Relaxed surfaces of InGaF4 (Cc)

Miller indices refer to the conventional cell with roughly a = 13.9 Å, b = 5.0 Å, c = 5.3 Å, beta = 112.7°. A slab's termination, or an adsorbate's site, needn't be the most stable one. Unless it was free, the lattice is the bulk crystal's, which may come from another functional.

A (100) slab (16 F, 4 Ga and 4 In atoms), relaxed in r2SCAN with the first 6 atoms held:
24
Lattice="5.0882 0 0 0 5.3244 0 0 0 27.1883" pbc="T T F"
F 0.687 0.711 12.141
F 4.401 3.374 12.141
In 1.369 2.642 13.594
In 3.719 5.304 13.594
F 0.695 0.667 15.05
F 4.393 3.329 15.05
In 3.777 5.239 7.536
F 1.847 0.444 8.647
F 3.302 3.228 8.625
F 0.236 2.137 9.936
F 4.808 4.845 9.914
Ga 1.27 0.585 10.388
Ga 3.815 3.221 10.391
F 2.782 1.687 10.846
F 2.306 4.355 10.867
F 2.31 2.266 16.335
F 2.785 4.935 16.359
Ga 1.268 0.696 16.812
Ga 3.815 3.37 16.805
F 4.87 1.847 17.274
F 0.267 4.454 17.291
F 3.227 3.46 18.546
F 1.791 0.897 18.565
In 1.263 2.93 19.599

A (010) slab (40 F, 10 Ga and 10 In atoms), relaxed in r2SCAN:
60
Lattice="5.3244 0 0 0.2312 12.8483 0 0 0 26.6262" pbc="T T F"
In 4.646 12.121 6.157
F 3.52 1.287 7.326
F 2.739 11.309 7.302
F 1.653 3.31 7.371
F 4.909 10.097 7.394
In 0.737 5.442 7.545
F 3.978 4.397 7.749
Ga 3.22 2.81 8.217
F 3.052 8.229 8.399
Ga 3.378 9.991 8.406
F 4.767 2.482 9.323
F 1.826 10.349 9.476
F 2.229 2.623 9.799
F 0.725 4.781 9.87
F 4.389 10.296 9.964
F 0.634 8.099 10.231
In 2.626 6.833 10.391
Ga 0.563 3.142 10.723
In 2.612 0.037 10.77
Ga 0.678 9.812 10.91
F 0.582 1.452 11.462
F 0.812 11.531 11.564
F 4.367 3.742 11.699
F 2.256 9.269 11.909
F 1.692 3.764 12.161
F 4.918 9.291 12.393
F 3.213 1.518 12.703
F 3.48 11.493 12.875
In 5.354 6.478 13.09
Ga 3.229 3.307 13.193
Ga 3.344 9.731 13.433
In 5.238 0.054 13.537
F 3.364 5.069 13.751
F 3.328 7.942 13.923
F 4.802 2.866 14.234
F 1.808 10.188 14.465
F 2.141 2.844 14.717
F 4.483 10.166 14.927
F 0.697 5.107 15.062
F 0.698 7.876 15.164
Ga 0.563 3.387 15.717
In 2.728 6.461 15.856
Ga 0.678 9.566 15.903
In 2.51 0.409 16.235
F 0.519 1.675 16.395
F 4.274 3.872 16.662
F 2.345 9.047 16.828
F 0.84 11.205 16.756
F 1.71 3.925 17.15
F 4.883 8.906 17.304
F 2.937 1.805 18.227
Ga 3.262 3.567 18.22
Ga 3.336 9.235 18.409
F 4.094 10.822 18.877
In 0.853 11.867 19.081
F 4.793 3.673 19.232
F 2.624 4.885 19.324
F 3.636 7.711 19.3
F 1.768 9.734 19.255
In 4.531 5.697 20.469

A (100) slab (16 F, 4 Ga and 4 In atoms), relaxed in r2SCAN with the first 10 atoms held:
24
Lattice="5.0882 0 0 0 5.3244 0 0 0 25.9017" pbc="T T F"
F 2.324 2.248 11.377
F 2.765 4.911 11.377
Ga 1.27 0.697 11.841
Ga 3.818 3.359 11.841
F 4.871 1.836 12.308
F 0.217 4.498 12.308
F 1.857 0.827 13.594
F 3.231 3.489 13.594
In 3.914 0.095 15.047
In 1.175 2.757 15.047
F 5.085 1.946 7.563
F 0.003 4.608 7.563
In 1.577 0.618 8.097
In 3.511 3.281 8.097
F 0.68 0.608 10.109
F 4.409 3.27 10.109
F 1.852 0.721 16.575
F 3.236 3.383 16.575
Ga 1.364 0.745 18.348
F 0.211 2.301 18.283
Ga 3.724 3.408 18.348
F 4.878 4.963 18.283
F 2.738 1.912 19.023
F 2.35 4.574 19.023
